Relaxed structures: P42/mnm RuO2(110) on Pa-3 MgSe2(100)

2 cells of RuO2(110) on 1 of MgSe2(100), with [1-10] along [010]; the film is strained by +3.5% and +1.9% in the plane and −1.2% along its normal. The learned potential PET-MAD placed the film on the substrate, for up to three pairs of terminations. DFT then relaxed up to 6 Å on each side of the interface, with the rest of the substrate held and the rest of the film rigid, and the same atoms of each slab alone.

The interface (12 Mg, 32 O, 16 Ru and 24 Se atoms), relaxed in r2SCAN+rVV10:
84
Lattice="6.4411 0 0 0 6.4411 0 0 0 44.8" pbc="T T F"
Se 5.731 0.814 7.23
Se 3.928 4.031 7.226
Mg 3.337 0.027 8.156
Mg 6.322 3.251 8.156
Se 2.534 2.607 8.547
Se 0.686 5.831 8.55
Se 5.732 2.509 10.581
Se 3.929 5.727 10.582
Mg 3.185 3.2 11.173
Mg 0.034 6.424 11.176
Se 2.534 0.686 11.901
Se 0.686 3.907 11.901
Se 5.755 0.686 13.749
Se 3.907 3.907 13.749
Mg 3.22 0 14.435
Mg 0 3.22 14.435
Se 2.534 2.534 15.122
Se 0.686 5.755 15.122
Se 5.755 2.534 16.97
Se 3.907 5.755 16.97
Mg 0 0 17.656
Mg 3.22 3.22 17.656
Se 2.534 0.686 18.342
Se 0.686 3.907 18.342
Se 5.725 0.681 20.198
Se 3.933 3.902 20.199
Mg 0.061 3.212 20.856
Mg 3.156 6.433 20.856
Se 2.608 2.534 21.611
Se 0.609 5.754 21.611
Se 5.941 2.502 23.39
Se 3.714 5.723 23.391
Mg 3.556 3.216 24.282
Mg 6.098 6.436 24.283
Se 2.258 0.734 24.621
Se 0.955 3.955 24.621
O 5.001 0.395 25.923
O 4.651 3.616 25.923
Ru 1.635 0.397 27.1
O 0.364 2.004 27.075
O 2.852 2.044 27.108
Ru 4.839 2.018 27.09
Ru 1.576 3.617 27.1
O 2.846 5.225 27.075
Ru 4.813 5.239 27.09
O 0.358 5.265 27.108
O 4.825 0.41 28.293
O 4.827 3.631 28.293
O 1.583 0.428 29.014
O 1.624 3.648 29.014
Ru 4.815 0.42 30.2
Ru 1.602 2.036 30.198
O 3.581 2.031 30.201
O 6.066 2.032 30.202
Ru 4.833 3.641 30.2
Ru 1.605 5.256 30.198
O 3.582 5.253 30.2
O 6.067 5.252 30.203
O 1.604 0.423 31.398
O 1.604 3.644 31.398
O 4.821 0.425 32.124
O 4.821 3.645 32.124
Ru 1.6 0.424 33.334
O 0.366 2.035 33.321
O 2.836 2.035 33.323
Ru 4.822 2.034 33.314
Ru 1.6 3.644 33.334
O 0.366 5.255 33.321
O 2.836 5.256 33.323
Ru 4.822 5.254 33.314
O 4.821 0.422 34.497
O 4.821 3.643 34.497
O 1.596 0.421 35.259
O 1.596 3.642 35.259
Ru 4.815 0.418 36.359
Ru 4.815 3.638 36.359
Ru 1.595 2.031 36.528
O 3.607 2.028 36.499
O 6.024 2.03 36.501
O 3.607 5.249 36.499
Ru 1.595 5.252 36.528
O 6.024 5.251 36.501
O 1.595 0.421 37.572
O 1.595 3.641 37.572

The strained slab of P42/mnm RuO2(110) alone (32 O and 16 Ru atoms), relaxed in r2SCAN+rVV10:
48
Lattice="6.4411 0 0 0 6.4411 0 0 0 25.6" pbc="T T F"
O 4.822 0.426 7.004
O 4.822 3.646 7.004
Ru 4.822 2.036 8.038
Ru 4.822 5.257 8.038
O 0.388 2.035 8.094
O 2.815 2.035 8.095
O 0.388 5.255 8.094
O 2.815 5.256 8.095
Ru 1.602 0.425 8.224
Ru 1.602 3.645 8.224
O 4.823 0.426 9.317
O 4.823 3.647 9.317
O 1.603 0.426 10.075
O 1.603 3.646 10.075
Ru 4.824 0.427 11.228
O 3.586 2.038 11.232
O 6.062 2.038 11.234
Ru 4.824 3.648 11.228
O 3.586 5.258 11.232
O 6.062 5.258 11.234
Ru 1.603 2.036 11.251
Ru 1.603 5.257 11.251
O 1.605 0.426 12.437
O 1.605 3.647 12.437
O 4.822 0.428 13.162
O 4.822 3.648 13.162
Ru 1.601 0.427 14.373
O 0.367 2.038 14.36
O 2.837 2.038 14.361
Ru 4.823 2.037 14.353
Ru 1.601 3.647 14.373
O 0.367 5.258 14.36
O 2.837 5.259 14.361
Ru 4.823 5.257 14.353
O 4.822 0.425 15.536
O 4.822 3.646 15.536
O 1.598 0.424 16.297
O 1.598 3.645 16.297
Ru 4.816 0.421 17.398
Ru 4.816 3.641 17.398
O 3.608 2.031 17.538
O 6.026 2.033 17.54
O 3.608 5.252 17.538
O 6.026 5.253 17.54
Ru 1.597 2.034 17.567
Ru 1.597 5.255 17.567
O 1.597 0.424 18.611
O 1.597 3.644 18.611
